Relaxed crystal structures

CrOsO4 (P21212), relaxed in r2SCAN+U:
{"group": "P2_12_12", "cell": {"a": 5.007, "b": 4.437, "c": 5.531}, "sites": [["Cr", "2a", 0, 0, 0.9005], ["Os", "2b", 0, 0.5, 0.3861], ["O", "4c", 0.1694, 0.2643, 0.1355], ["O", "4c", 0.3299, 0.7317, 0.3724]]}

CrOsO4 (Pnc2), relaxed in r2SCAN+U:
{"group": "Pnc2", "cell": {"a": 5.038, "b": 4.402, "c": 5.554}, "sites": [["Cr", "2a", 0, 0, 0.152], ["Os", "2b", 0.5, 0, 0.86], ["O", "4c", 0.1719, 0.2721, 0.3836], ["O", "4c", 0.3344, 0.7379, 0.6181]]}

CrSbO4 (I41md), relaxed in PBE+U:
{"group": "I4_1md", "cell": {"a": 6.593, "c": 6.203}, "sites": [["Cr", "4a", 0, 0, 0], ["Sb", "4a", 0, 0, 0.5129], ["O", "8b", 0, 0.3051, 1.0055], ["O", "8b", 0, 0.3094, 0.5075]]}
